Relaxed structures from a DFT study of the gas-phase oxidative addition IrCp(CO) + H2O → IrHCp(OH)(CO)

They can include metastable forms and fragments. Learned potentials proposed many of the starting structures.

A free molecule (6 C, 7 H, 1 Ir and 2 O atoms, singlet), relaxed in ωB97X-D3(BJ):
16
pbc="F F F"
Ir -0.247 0.615 -0.342
C -0.93 -0.981 1.008
H -1.946 -1.02 1.398
C 0.179 -0.324 1.621
H 0.152 0.222 2.563
C 1.355 -0.567 0.817
H 2.364 -0.215 1.025
C 0.947 -1.331 -0.301
H 1.581 -1.604 -1.144
C -0.458 -1.595 -0.208
H -1.045 -2.194 -0.902
C -0.106 2.424 0.048
O -0.031 3.536 0.307
H -1.697 0.977 -0.854
O 0.334 0.964 -2.248
H -0.452 1.093 -2.788
